Relaxed point defects in GaAl7O12 (R-3)

Each is one defect in a periodic cell, named by the atoms that it adds and removes. Nearby atoms may have rearranged, and its site needn't be the most stable one. Unless it was free, the lattice is the bulk crystal's, which may come from another functional.

One interstitial Cu atom (Al28CuGa4O48, charge +1), loosely relaxed in r2SCAN:
81
Lattice="-4.7878 -8.2928 0 -9.5756 0 0 0 -5.5285 -8.7039" pbc="T T T"
Al -4.793 -11.042 -8.692
Al -11.934 -12.432 -8.465
Al -7.2 -12.44 -8.462
Al -9.581 -8.315 -8.463
Al -4.797 -8.286 -8.462
O -8.85 -12.351 -7.672
O -8.801 -9.781 -7.653
O -13.575 -12.274 -7.584
O -11.054 -11.032 -7.642
O -4.071 -9.764 -7.567
O -11.234 -8.188 -7.604
O -6.442 -8.174 -7.609
O -8.617 -6.956 -7.647
O -3.858 -6.928 -7.642
O -1.719 -5.656 -7.639
O -6.457 -5.642 -7.627
O -6.256 -11.085 -7.546
Al -4.787 -5.544 -6.889
Al -11.969 -9.671 -6.765
Al -7.174 -9.658 -6.767
Ga -9.578 -5.542 -6.821
Al -7.175 -6.919 -6.291
Al -2.394 -6.932 -6.294
Ga -9.568 -11.049 -6.235
Al -4.782 -11.045 -6.167
O -7.912 -8.401 -5.454
O -5.495 -6.83 -5.493
O -3.307 -5.507 -5.513
O -5.564 -4.319 -5.47
O -12.686 -10.947 -5.428
O -7.85 -10.932 -5.423
O -5.711 -9.66 -5.417
O -10.528 -9.632 -5.41
O -3.128 -8.413 -5.446
O -10.344 -6.807 -5.406
O -8.092 -5.558 -5.417
O -0.717 -4.238 -5.386
Al -9.565 -8.271 -4.595
Al -4.773 -8.306 -4.592
Al -7.208 -4.161 -4.594
Al -2.366 -4.146 -4.6
Al -4.764 -5.565 -4.366
Al -11.972 -9.666 -4.112
Al -7.153 -9.661 -4.115
Al -9.579 -5.53 -4.115
O -3.972 -7.027 -3.36
O -3.821 -4.13 -3.37
O -13.632 -9.593 -3.292
O -8.798 -9.485 -3.293
O -6.256 -8.257 -3.286
O -8.871 -7.011 -3.266
O -6.503 -5.451 -3.312
O -11.237 -5.406 -3.258
O -8.658 -4.155 -3.26
O -6.495 -2.902 -3.276
O -11.03 -8.316 -3.246
O -1.655 -2.864 -3.245
Ga -4.78 -2.704 -2.488
Al -11.916 -6.922 -2.434
Al -7.24 -6.932 -2.435
Al -9.572 -2.775 -2.424
Cu -4.819 -5.464 -2.178
Al -9.578 -8.277 -1.93
Ga -4.786 -8.341 -1.868
Al -7.243 -4.13 -1.917
Al -2.33 -4.131 -1.923
O -12.647 -8.16 -1.074
O -7.914 -8.192 -1.111
O -10.49 -6.901 -1.092
O -7.909 -5.653 -1.097
O -3.08 -5.619 -1.056
O -10.277 -4.046 -1.087
O -3.316 -2.806 -1.071
O -8.12 -2.739 -1.106
O -0.772 -1.568 -1.064
O -5.512 -1.462 -1.062
O -5.739 -6.92 -0.993
O -5.617 -4.021 -0.972
Al -9.567 -5.528 -0.238
Al -7.173 -1.393 -0.24
Al -2.417 -1.398 -0.243

One interstitial Cu atom (Al28CuGa4O48, charge +3, atomic moments summing to 1.9 μB), loosely relaxed in r2SCAN:
81
Lattice="-4.7878 -8.2928 0 -9.5756 0 0 0 -5.5285 -8.7039" pbc="T T T"
Al -11.949 -12.432 -8.469
Al -7.217 -12.419 -8.47
Al -9.593 -8.325 -8.469
O -13.615 -12.253 -7.642
O -8.853 -12.334 -7.648
O -11.058 -11.057 -7.649
O -6.24 -11.047 -7.587
O -8.849 -9.784 -7.649
O -4.046 -9.687 -7.63
O -11.27 -8.165 -7.588
O -6.383 -8.249 -7.63
O -8.606 -6.972 -7.64
O -3.969 -6.947 -7.63
O -6.462 -5.67 -7.588
O -1.75 -5.656 -7.642
Al -11.907 -9.708 -6.795
Al -7.258 -9.726 -6.794
Ga -9.587 -5.529 -6.834
Al -4.809 -5.451 -6.793
Cu -4.799 -8.295 -6.531
Al -4.789 -11.138 -6.269
Al -7.266 -6.881 -6.267
Al -2.34 -6.864 -6.268
Ga -9.585 -11.06 -6.226
O -12.711 -10.92 -5.474
O -7.903 -8.424 -5.474
O -3.358 -5.543 -5.475
O -7.846 -10.934 -5.42
O -10.566 -9.618 -5.422
O -5.629 -9.642 -5.432
O -3.215 -8.341 -5.432
O -5.551 -6.903 -5.432
O -10.324 -6.805 -5.412
O -8.114 -5.533 -5.413
O -5.557 -4.336 -5.419
O -0.744 -4.255 -5.414
Al -9.58 -8.264 -4.593
Al -7.223 -4.158 -4.593
Al -2.38 -4.171 -4.592
Al -4.8 -8.293 -4.226
Al -11.981 -9.686 -4.092
Al -7.201 -9.671 -4.092
Al -9.586 -5.53 -4.098
Al -4.788 -5.523 -4.09
O -8.844 -9.491 -3.32
O -11.078 -8.287 -3.275
O -8.859 -7.02 -3.269
O -11.24 -5.413 -3.267
O -6.452 -5.443 -3.275
O -8.658 -4.155 -3.268
O -3.812 -4.191 -3.318
O -6.526 -2.905 -3.319
O -1.652 -2.858 -3.277
O -13.611 -9.592 -3.225
O -6.307 -8.306 -3.225
O -4.055 -6.981 -3.227
Ga -4.797 -2.765 -2.649
Al -11.955 -6.891 -2.413
Al -7.222 -6.901 -2.413
Al -9.582 -2.797 -2.414
Al -9.591 -8.264 -1.944
Al -7.217 -4.169 -1.944
Al -2.374 -4.16 -1.944
Ga -4.796 -8.296 -1.708
O -7.945 -8.203 -1.081
O -10.514 -6.906 -1.091
O -7.933 -5.648 -1.09
O -3.145 -5.618 -1.083
O -5.542 -4.079 -1.131
O -10.313 -4.041 -1.09
O -8.094 -2.774 -1.083
O -3.289 -2.755 -1.132
O -5.561 -1.469 -1.134
O -12.645 -8.156 -1.038
O -5.784 -6.87 -1.04
O -0.753 -1.569 -1.038
Al -9.587 -5.531 -0.26
Al -4.809 -5.538 -0.268
Al -7.19 -1.376 -0.266
Al -2.396 -1.39 -0.266
Al -4.797 -2.767 -0.132

One interstitial Cu atom (Al28CuGa4O48, charge -1), loosely relaxed in r2SCAN:
81
Lattice="-4.7878 -8.2928 0 -9.5756 0 0 0 -5.5285 -8.7039" pbc="T T T"
Cu -5.144 -13.263 -8.588
Al -11.942 -12.411 -8.457
Al -9.589 -8.336 -8.475
Al -4.79 -8.243 -8.481
Al -7.337 -12.349 -8.443
O -11.062 -10.98 -7.651
O -8.956 -12.323 -7.642
O -13.449 -11.95 -7.607
O -6.273 -11.041 -7.598
O -8.815 -9.808 -7.649
O -4.067 -9.647 -7.62
O -6.36 -8.216 -7.594
O -11.238 -8.138 -7.586
O -8.45 -7.258 -7.586
O -3.959 -6.94 -7.589
O -6.474 -5.637 -7.575
O -2.116 -5.588 -7.584
Al -7.171 -9.66 -6.781
Al -12.01 -9.642 -6.788
Al -4.806 -5.534 -6.766
Ga -9.458 -5.79 -6.716
Al -4.79 -11.082 -6.268
Al -7.119 -6.976 -6.277
Al -2.452 -6.88 -6.282
Ga -9.595 -11.044 -6.227
O -7.868 -10.952 -5.416
O -12.694 -10.919 -5.425
O -5.705 -9.681 -5.431
O -10.533 -9.61 -5.412
O -7.9 -8.436 -5.415
O -3.136 -8.393 -5.434
O -10.375 -6.835 -5.353
O -5.516 -6.811 -5.416
O -8.054 -5.61 -5.356
O -3.371 -5.517 -5.403
O -5.568 -4.304 -5.413
O -0.719 -4.216 -5.337
Al -9.566 -8.285 -4.56
Al -4.787 -8.299 -4.612
Al -2.384 -4.163 -4.585
Al -7.21 -4.144 -4.586
Al -11.975 -9.655 -4.128
Al -7.158 -9.681 -4.12
Al -9.595 -5.512 -4.092
Al -4.802 -5.545 -4.1
O -13.641 -9.613 -3.312
O -8.813 -9.506 -3.285
O -6.269 -8.275 -3.3
O -8.857 -7.003 -3.258
O -4.014 -7.032 -3.306
O -11.237 -5.412 -3.257
O -6.467 -5.385 -3.265
O -8.653 -4.158 -3.259
O -3.844 -4.183 -3.281
O -6.508 -2.866 -3.292
O -11.034 -8.299 -3.247
O -1.682 -2.879 -3.25
Ga -4.796 -2.746 -2.474
Al -11.957 -6.896 -2.415
Al -7.195 -6.894 -2.435
Al -9.588 -2.808 -2.424
Ga -4.737 -8.377 -1.96
Al -9.593 -8.259 -1.922
Al -7.197 -4.154 -1.929
Al -2.39 -4.127 -1.935
O -5.788 -6.617 -1.202
O -12.525 -8.2 -1.102
O -7.924 -8.147 -1.141
O -10.495 -6.875 -1.086
O -7.986 -5.612 -1.082
O -3.122 -5.612 -1.144
O -10.315 -4.069 -1.098
O -5.562 -3.979 -1.068
O -8.108 -2.768 -1.136
O -3.307 -2.757 -1.064
O -0.811 -1.669 -1.11
O -5.509 -1.444 -1.055
Al -9.622 -5.504 -0.225
Al -4.728 -5.361 -0.227
Al -7.161 -1.428 -0.215
Al -2.444 -1.345 -0.217

One interstitial Cu atom (Al28CuGa4O48, charge -3), loosely relaxed in r2SCAN:
81
Lattice="-4.7878 -8.2928 0 -9.5756 0 0 0 -5.5285 -8.7039" pbc="T T T"
Al -11.95 -12.452 -8.429
Al -7.21 -12.431 -8.43
Al -9.597 -8.336 -8.43
O -13.602 -12.359 -7.624
O -8.844 -12.344 -7.585
O -11.059 -11.079 -7.586
O -6.239 -11.105 -7.55
O -3.963 -10.002 -7.567
O -8.852 -9.793 -7.588
O -11.231 -8.16 -7.55
O -6.682 -8.182 -7.566
O -8.692 -6.95 -7.624
O -3.747 -6.736 -7.567
O -1.674 -5.615 -7.623
Cu -4.796 -8.307 -7.498
O -6.498 -5.66 -7.549
Al -11.953 -9.703 -6.768
Al -7.214 -9.706 -6.769
Ga -9.585 -5.544 -6.789
Al -4.801 -5.516 -6.768
Al -4.785 -11.068 -6.252
Al -7.194 -6.941 -6.251
Al -2.415 -6.918 -6.252
Ga -9.581 -11.075 -5.878
O -12.719 -10.982 -5.448
O -7.58 -10.957 -5.432
O -5.647 -9.638 -5.418
O -10.69 -9.398 -5.427
O -7.941 -8.408 -5.449
O -3.222 -8.378 -5.418
O -5.526 -6.91 -5.417
O -10.364 -6.778 -5.368
O -8.129 -5.602 -5.368
O -3.312 -5.539 -5.448
O -5.696 -4.575 -5.427
O -0.688 -4.257 -5.368
Al -9.572 -8.229 -4.573
Al -7.269 -4.19 -4.573
Al -2.342 -4.216 -4.572
Al -4.798 -8.309 -4.517
Al -7.116 -9.66 -4.115
Al -12.044 -9.64 -4.114
Al -4.81 -5.626 -4.113
Al -9.586 -5.545 -4.08
Ga -4.798 -2.779 -3.526
O -13.681 -9.595 -3.256
O -8.687 -9.243 -3.314
O -6.261 -8.264 -3.257
O -4.029 -7.063 -3.256
O -3.667 -4.471 -3.314
O -6.831 -2.916 -3.316
O -11.067 -8.285 -3.213
O -8.865 -6.94 -3.205
O -11.158 -5.471 -3.206
O -6.473 -5.457 -3.212
O -8.737 -4.221 -3.206
O -1.643 -2.891 -3.214
Al -11.965 -6.911 -2.374
Al -7.214 -6.921 -2.374
Al -9.58 -2.801 -2.375
Al -9.58 -8.264 -1.929
Al -7.234 -4.18 -1.93
Al -2.368 -4.19 -1.928
Ga -4.8 -8.31 -1.823
Al -4.799 -2.781 -1.27
O -7.905 -8.183 -1.071
O -3.134 -5.682 -1.071
O -8.142 -2.77 -1.072
O -12.663 -8.194 -1.03
O -10.504 -6.897 -1.03
O -5.754 -6.885 -1.029
O -7.956 -5.666 -1.029
O -5.708 -4.224 -0.965
O -10.298 -4.075 -1.03
O -3.095 -2.845 -0.966
O -0.766 -1.558 -1.029
O -5.592 -1.273 -0.965
Al -4.788 -5.534 -0.163
Al -7.189 -1.412 -0.163
Al -2.419 -1.394 -0.163
Al -9.586 -5.545 -0.103

One interstitial Cu atom (Al28CuGa4O48, charge -2, atomic moments summing to 0.7 μB), loosely relaxed in r2SCAN:
81
Lattice="-4.7878 -8.2928 0 -9.5756 0 0 0 -5.5285 -8.7039" pbc="T T T"
Al -11.949 -12.455 -8.425
Al -7.206 -12.428 -8.425
Al -9.6 -8.335 -8.425
O -13.598 -12.353 -7.614
O -8.848 -12.336 -7.575
O -11.051 -11.08 -7.575
O -6.235 -11.093 -7.56
O -3.961 -9.998 -7.571
O -8.858 -9.801 -7.577
O -11.243 -8.162 -7.56
O -6.681 -8.188 -7.57
O -8.689 -6.956 -7.614
O -3.753 -6.737 -7.571
O -6.49 -5.67 -7.56
O -1.681 -5.615 -7.614
Cu -4.798 -8.306 -7.471
Al -11.958 -9.693 -6.765
Al -7.205 -9.709 -6.765
Ga -9.585 -5.543 -6.787
Al -4.807 -5.524 -6.764
Al -4.777 -11.074 -6.246
Al -7.202 -6.945 -6.245
Al -2.413 -6.908 -6.246
Ga -9.584 -11.074 -5.978
O -12.708 -10.977 -5.418
O -7.606 -10.962 -5.438
O -5.653 -9.643 -5.421
O -10.672 -9.415 -5.436
O -7.942 -8.419 -5.419
O -3.216 -8.381 -5.422
O -5.527 -6.905 -5.421
O -10.364 -6.777 -5.365
O -8.129 -5.603 -5.365
O -3.321 -5.532 -5.419
O -5.69 -4.553 -5.434
O -0.688 -4.256 -5.364
Al -9.581 -8.23 -4.564
Al -7.263 -4.197 -4.564
Al -2.339 -4.207 -4.565
Al -4.798 -8.31 -4.514
Al -7.115 -9.665 -4.11
Al -12.041 -9.636 -4.109
Al -4.814 -5.625 -4.108
Al -9.586 -5.544 -4.078
Ga -4.799 -2.779 -3.621
O -13.671 -9.597 -3.254
O -8.722 -9.326 -3.267
O -6.267 -8.272 -3.254
O -4.032 -7.055 -3.254
O -3.72 -4.401 -3.266
O -6.742 -2.904 -3.268
O -11.066 -8.279 -3.224
O -8.864 -6.969 -3.212
O -11.183 -5.456 -3.212
O -6.478 -5.459 -3.224
O -8.712 -4.206 -3.211
O -1.639 -2.895 -3.225
Al -11.97 -6.913 -2.373
Al -7.208 -6.925 -2.372
Al -9.58 -2.794 -2.373
Al -9.583 -8.253 -1.92
Al -7.241 -4.189 -1.921
Al -2.356 -4.192 -1.92
Ga -4.799 -8.31 -1.818
Al -4.799 -2.78 -1.206
O -7.912 -8.178 -1.065
O -3.126 -5.677 -1.065
O -8.143 -2.78 -1.066
O -12.664 -8.19 -1.029
O -10.503 -6.897 -1.031
O -5.756 -6.889 -1.029
O -7.955 -5.665 -1.031
O -5.674 -4.237 -1.027
O -10.298 -4.074 -1.031
O -3.099 -2.81 -1.028
O -0.762 -1.558 -1.028
O -5.621 -1.294 -1.028
Al -4.782 -5.546 -0.166
Al -7.201 -1.411 -0.167
Al -2.411 -1.384 -0.167
Al -9.586 -5.545 -0.123

One interstitial Cu atom (Al28CuGa4O48, atomic moments summing to 0.9 μB), loosely relaxed in r2SCAN:
81
Lattice="-4.7878 -8.2928 0 -9.5756 0 0 0 -5.5285 -8.7039" pbc="T T T"
Cu -4.915 -13.705 -8.602
Al -11.923 -12.396 -8.462
Al -7.264 -12.382 -8.461
Al -9.586 -8.332 -8.459
Al -4.805 -8.276 -8.471
O -8.91 -12.334 -7.652
O -11.053 -10.986 -7.652
O -8.807 -9.795 -7.651
O -13.494 -12.062 -7.644
O -6.256 -11.066 -7.599
O -4.068 -9.703 -7.611
O -6.405 -8.2 -7.605
O -11.235 -8.146 -7.597
O -8.516 -7.129 -7.628
O -3.936 -6.935 -7.607
O -6.478 -5.623 -7.597
O -1.984 -5.629 -7.642
Al -7.173 -9.667 -6.785
Al -11.993 -9.644 -6.788
Al -4.807 -5.531 -6.786
Ga -9.539 -5.567 -6.492
Al -4.779 -11.038 -6.285
Al -7.163 -6.938 -6.287
Al -2.433 -6.893 -6.288
Ga -9.584 -11.044 -6.225
O -5.722 -9.664 -5.455
O -3.14 -8.398 -5.455
O -5.521 -6.794 -5.451
O -12.693 -10.931 -5.443
O -7.861 -10.942 -5.416
O -10.537 -9.609 -5.414
O -7.925 -8.414 -5.439
O -3.345 -5.506 -5.441
O -5.563 -4.297 -5.415
O -10.407 -6.816 -5.297
O -8.041 -5.593 -5.297
O -0.71 -4.17 -5.295
Al -4.795 -8.286 -4.69
Al -9.574 -8.278 -4.563
Al -7.197 -4.131 -4.567
Al -2.399 -4.149 -4.571
Al -7.175 -9.669 -4.128
Al -11.979 -9.648 -4.131
Al -4.806 -5.527 -4.127
Al -9.588 -5.512 -3.992
O -13.656 -9.604 -3.342
O -8.825 -9.502 -3.289
O -6.29 -8.244 -3.337
O -4.009 -7.005 -3.34
O -3.842 -4.178 -3.289
O -6.513 -2.864 -3.29
O -11.057 -8.3 -3.227
O -8.87 -7.01 -3.232
O -11.239 -5.386 -3.23
O -6.44 -5.396 -3.232
O -8.645 -4.148 -3.229
O -1.683 -2.848 -3.23
Ga -4.799 -2.75 -2.478
Al -11.96 -6.881 -2.418
Al -7.213 -6.888 -2.426
Al -9.582 -2.781 -2.419
Ga -4.78 -8.294 -2.114
Al -9.598 -8.27 -1.919
Al -7.194 -4.146 -1.919
Al -2.392 -4.126 -1.923
O -12.629 -8.182 -1.094
O -7.928 -8.167 -1.138
O -10.509 -6.88 -1.084
O -5.765 -6.784 -1.119
O -7.95 -5.627 -1.084
O -3.137 -5.621 -1.138
O -10.311 -4.032 -1.085
O -5.563 -4.014 -1.057
O -8.117 -2.751 -1.132
O -3.321 -2.775 -1.06
O -0.795 -1.552 -1.092
O -5.52 -1.455 -1.057
Al -9.593 -5.508 -0.225
Al -4.76 -5.441 -0.232
Al -7.164 -1.419 -0.229
Al -2.481 -1.371 -0.232

One interstitial Cu atom (Al28CuGa4O48, charge +2, atomic moments summing to 1 μB), loosely relaxed in r2SCAN:
81
Lattice="-4.7878 -8.2928 0 -9.5756 0 0 0 -5.5285 -8.7039" pbc="T T T"
Al -11.953 -12.435 -8.464
Al -7.213 -12.418 -8.468
Al -9.61 -8.321 -8.47
O -8.854 -12.336 -7.65
O -8.857 -9.784 -7.656
O -6.482 -8.222 -7.706
O -3.937 -6.922 -7.653
O -13.618 -12.251 -7.639
O -11.067 -11.053 -7.642
O -6.247 -11.044 -7.591
O -4.057 -9.701 -7.619
O -11.27 -8.172 -7.579
O -8.638 -6.958 -7.648
O -6.461 -5.66 -7.592
O -1.747 -5.65 -7.633
Al -11.923 -9.701 -6.767
Al -7.251 -9.696 -6.814
Ga -9.591 -5.524 -6.833
Al -4.798 -5.473 -6.8
Cu -4.798 -8.295 -6.531
Al -4.799 -11.117 -6.261
Al -7.249 -6.888 -6.295
Ga -9.58 -11.065 -6.228
Al -2.346 -6.894 -6.247
O -12.711 -10.93 -5.47
O -7.903 -8.418 -5.483
O -3.35 -5.546 -5.471
O -7.849 -10.94 -5.428
O -5.66 -9.667 -5.408
O -10.535 -9.632 -5.413
O -3.115 -8.367 -5.356
O -5.54 -6.888 -5.443
O -10.315 -6.806 -5.406
O -8.105 -5.537 -5.419
O -5.554 -4.338 -5.423
O -0.743 -4.254 -5.411
Al -9.562 -8.269 -4.592
Al -7.22 -4.155 -4.598
Al -2.384 -4.172 -4.594
Al -4.767 -8.305 -4.265
Al -11.969 -9.659 -4.095
Al -7.173 -9.676 -4.114
Al -9.583 -5.534 -4.106
Al -4.796 -5.537 -4.104
O -8.818 -9.494 -3.319
O -8.849 -7.016 -3.269
O -11.238 -5.417 -3.267
O -6.452 -5.437 -3.27
O -8.661 -4.16 -3.273
O -3.82 -4.198 -3.319
O -6.523 -2.897 -3.319
O -1.661 -2.87 -3.264
O -13.61 -9.597 -3.221
O -11.045 -8.287 -3.247
O -6.288 -8.299 -3.239
O -4.048 -6.986 -3.232
Ga -4.792 -2.76 -2.632
Al -11.955 -6.894 -2.409
Al -7.214 -6.904 -2.417
Al -9.584 -2.799 -2.415
Al -9.589 -8.262 -1.943
Al -7.218 -4.167 -1.948
Al -2.383 -4.157 -1.941
Ga -4.804 -8.301 -1.727
O -7.936 -8.191 -1.094
O -10.512 -6.9 -1.085
O -7.934 -5.645 -1.09
O -3.144 -5.624 -1.087
O -5.549 -4.075 -1.127
O -10.324 -4.045 -1.089
O -8.128 -2.774 -1.111
O -3.309 -2.762 -1.119
O -5.563 -1.465 -1.137
O -12.649 -8.164 -1.039
O -5.777 -6.864 -1.039
O -0.779 -1.566 -1.038
Al -9.59 -5.527 -0.251
Al -4.801 -5.524 -0.254
Al -7.204 -1.401 -0.263
Al -2.424 -1.385 -0.243
Al -4.83 -2.756 -0.093

One interstitial Mg atom (Al28Ga4MgO48, charge +2), loosely relaxed in r2SCAN:
81
Lattice="-4.7878 -8.2928 0 -9.5756 0 0 0 -5.5285 -8.7039" pbc="T T T"
Al -11.938 -12.441 -8.463
Al -7.195 -12.414 -8.463
Al -9.589 -8.32 -8.463
O -8.837 -12.335 -7.65
O -8.837 -9.782 -7.651
O -4.053 -9.706 -7.652
O -6.377 -8.223 -7.651
O -3.929 -6.953 -7.651
O -13.603 -12.26 -7.632
O -11.048 -11.058 -7.65
O -6.237 -11.043 -7.579
O -11.255 -8.177 -7.579
O -8.6 -6.969 -7.632
O -6.442 -5.662 -7.579
O -1.732 -5.653 -7.633
Al -11.927 -9.715 -6.801
Al -7.235 -9.695 -6.8
Ga -9.575 -5.53 -6.829
Al -4.774 -5.475 -6.801
Mg -4.786 -8.295 -6.528
Al -4.798 -11.115 -6.255
Al -7.221 -6.875 -6.256
Al -2.337 -6.895 -6.256
Ga -9.573 -11.059 -6.228
O -12.706 -10.928 -5.477
O -7.893 -8.413 -5.478
O -3.334 -5.545 -5.479
O -7.841 -10.937 -5.424
O -10.548 -9.62 -5.426
O -5.643 -9.637 -5.405
O -3.195 -8.366 -5.405
O -5.52 -6.884 -5.404
O -10.311 -6.808 -5.406
O -8.099 -5.532 -5.407
O -5.545 -4.33 -5.424
O -0.735 -4.255 -5.407
Al -9.558 -8.27 -4.594
Al -2.377 -4.175 -4.594
Al -7.21 -4.149 -4.594
Al -4.785 -8.293 -4.232
Al -11.978 -9.655 -4.113
Al -7.157 -9.678 -4.114
Al -9.573 -5.53 -4.099
Al -4.798 -5.548 -4.113
O -8.814 -9.496 -3.327
O -11.049 -8.286 -3.262
O -8.843 -7.017 -3.267
O -11.227 -5.418 -3.266
O -6.449 -5.429 -3.263
O -8.65 -4.153 -3.266
O -3.813 -4.204 -3.326
O -6.52 -2.889 -3.327
O -1.647 -2.872 -3.263
O -13.603 -9.592 -3.215
O -6.291 -8.302 -3.216
O -4.04 -6.986 -3.217
Ga -4.787 -2.765 -2.654
Al -11.944 -6.896 -2.406
Al -7.207 -6.9 -2.407
Al -9.572 -2.794 -2.407
Al -9.576 -8.267 -1.946
Al -7.203 -4.165 -1.946
Al -2.365 -4.161 -1.946
Ga -4.786 -8.295 -1.698
O -7.925 -8.188 -1.089
O -10.497 -6.908 -1.087
O -7.921 -5.644 -1.087
O -3.123 -5.631 -1.09
O -5.533 -4.074 -1.135
O -10.304 -4.044 -1.086
O -8.098 -2.775 -1.09
O -3.281 -2.759 -1.137
O -5.544 -1.468 -1.137
O -12.629 -8.172 -1.026
O -5.76 -6.857 -1.027
O -0.757 -1.565 -1.026
Al -9.574 -5.531 -0.254
Al -4.774 -5.513 -0.24
Al -7.17 -1.405 -0.24
Al -2.414 -1.383 -0.24
Al -4.786 -2.766 -0.121

One interstitial Mg atom (Al28Ga4MgO48), loosely relaxed in r2SCAN:
81
Lattice="-4.7878 -8.2928 0 -9.5756 0 0 0 -5.5285 -8.7039" pbc="T T T"
Al -11.933 -12.442 -8.443
Al -7.197 -12.409 -8.444
Al -9.591 -8.326 -8.444
O -13.592 -12.273 -7.613
O -8.835 -12.328 -7.612
O -11.044 -11.065 -7.611
O -6.209 -11.059 -7.577
O -8.843 -9.783 -7.613
O -4.024 -9.737 -7.646
O -6.417 -8.232 -7.646
O -11.255 -8.144 -7.577
O -8.617 -6.973 -7.613
O -3.918 -6.914 -7.647
O -6.469 -5.679 -7.578
O -1.726 -5.637 -7.614
Al -11.921 -9.699 -6.807
Al -7.223 -9.706 -6.807
Ga -9.574 -5.532 -6.812
Al -4.789 -5.479 -6.809
Mg -4.786 -8.295 -6.622
Al -4.789 -11.097 -6.246
Al -7.21 -6.892 -6.246
Al -2.359 -6.897 -6.247
Ga -9.573 -11.06 -6.065
O -12.699 -10.929 -5.465
O -7.545 -10.936 -5.456
O -10.694 -9.365 -5.455
O -7.898 -8.418 -5.466
O -3.337 -5.538 -5.466
O -5.692 -4.589 -5.454
O -5.57 -9.605 -5.397
O -3.259 -8.319 -5.398
O -5.529 -6.963 -5.397
O -10.336 -6.762 -5.385
O -8.127 -5.575 -5.386
O -0.684 -4.257 -5.385
Al -9.567 -8.217 -4.584
Al -7.25 -4.182 -4.583
Al -2.329 -4.194 -4.584
Al -4.786 -8.295 -4.272
Al -7.103 -9.67 -4.116
Al -12.011 -9.613 -4.115
Al -4.819 -5.601 -4.115
Al -9.574 -5.531 -4.075
Ga -4.787 -2.766 -3.746
O -8.766 -9.427 -3.295
O -3.78 -4.28 -3.294
O -6.601 -2.88 -3.296
O -13.618 -9.587 -3.203
O -11.063 -8.263 -3.23
O -6.279 -8.291 -3.203
O -8.852 -7.001 -3.243
O -4.037 -7.003 -3.204
O -6.462 -5.453 -3.231
O -11.209 -5.418 -3.242
O -8.661 -4.17 -3.243
O -1.622 -2.872 -3.231
Al -11.939 -6.881 -2.373
Al -7.222 -6.903 -2.373
Al -9.561 -2.806 -2.374
Al -9.59 -8.322 -1.924
Al -7.148 -4.147 -1.927
Al -2.409 -4.121 -1.925
Ga -4.786 -8.294 -1.714
O -7.922 -8.177 -1.068
O -10.488 -6.906 -1.055
O -7.924 -5.635 -1.056
O -3.113 -5.638 -1.068
O -5.563 -4.154 -1.081
O -10.31 -4.051 -1.056
O -8.11 -2.778 -1.068
O -3.197 -2.744 -1.083
O -5.599 -1.402 -1.083
O -12.644 -8.165 -1.007
O -5.758 -6.873 -1.007
O -0.744 -1.555 -1.008
Al -4.786 -2.767 -0.365
Al -9.574 -5.53 -0.194
Al -4.774 -5.514 -0.217
Al -7.172 -1.403 -0.217
Al -2.412 -1.382 -0.217

One interstitial Mg atom (Al28Ga4MgO48, charge +1, atomic moments summing to 0.8 μB), loosely relaxed in r2SCAN:
81
Lattice="-4.7878 -8.2928 0 -9.5756 0 0 0 -5.5285 -8.7039" pbc="T T T"
Al -11.937 -12.44 -8.461
Al -7.196 -12.414 -8.461
Al -9.588 -8.322 -8.462
O -4.05 -9.719 -7.657
O -6.39 -8.218 -7.655
O -3.919 -6.943 -7.655
O -13.606 -12.265 -7.632
O -8.835 -12.329 -7.635
O -11.044 -11.063 -7.635
O -6.245 -11.058 -7.557
O -8.841 -9.783 -7.637
O -11.24 -8.179 -7.558
O -8.603 -6.964 -7.632
O -1.725 -5.653 -7.633
O -6.448 -5.648 -7.558
Al -11.933 -9.72 -6.804
Al -7.235 -9.687 -6.803
Ga -9.574 -5.531 -6.828
Al -4.767 -5.477 -6.804
Mg -4.786 -8.295 -6.577
Al -4.806 -11.112 -6.263
Al -7.215 -6.87 -6.264
Al -2.337 -6.904 -6.265
Ga -9.573 -11.058 -6.187
O -12.719 -10.929 -5.498
O -7.887 -8.401 -5.498
O -3.327 -5.556 -5.499
O -7.826 -10.934 -5.409
O -10.556 -9.608 -5.411
O -5.639 -9.627 -5.414
O -3.206 -8.369 -5.414
O -5.513 -6.893 -5.412
O -10.312 -6.804 -5.409
O -8.103 -5.533 -5.41
O -5.551 -4.344 -5.41
O -0.732 -4.256 -5.409
Al -9.545 -8.247 -4.586
Al -2.366 -4.197 -4.586
Al -7.235 -4.147 -4.585
Al -4.786 -8.294 -4.252
Al -7.142 -9.666 -4.107
Al -11.997 -9.648 -4.108
Al -4.796 -5.569 -4.108
Al -9.574 -5.53 -4.095
O -8.737 -9.346 -3.317
O -11.053 -8.282 -3.263
O -8.843 -6.975 -3.257
O -11.191 -5.439 -3.256
O -6.451 -5.435 -3.264
O -3.724 -4.347 -3.317
O -8.687 -4.174 -3.257
O -6.688 -2.894 -3.317
O -1.641 -2.871 -3.264
O -13.626 -9.59 -3.219
O -6.277 -8.283 -3.219
O -4.03 -7.008 -3.22
Ga -4.787 -2.764 -2.914
Al -11.936 -6.894 -2.401
Al -7.213 -6.894 -2.402
Al -9.574 -2.803 -2.401
Al -9.57 -8.278 -1.938
Al -7.196 -4.155 -1.939
Al -2.378 -4.16 -1.939
Ga -4.786 -8.294 -1.71
O -7.915 -8.174 -1.075
O -10.492 -6.908 -1.074
O -7.923 -5.639 -1.075
O -3.116 -5.647 -1.076
O -5.575 -4.123 -1.088
O -10.307 -4.049 -1.074
O -8.115 -2.774 -1.076
O -3.219 -2.771 -1.089
O -5.565 -1.408 -1.089
O -12.634 -8.172 -1.02
O -5.757 -6.861 -1.021
O -0.754 -1.56 -1.021
Al -9.574 -5.531 -0.242
Al -4.777 -5.513 -0.235
Al -4.786 -2.768 -0.231
Al -7.169 -1.402 -0.235
Al -2.412 -1.385 -0.236
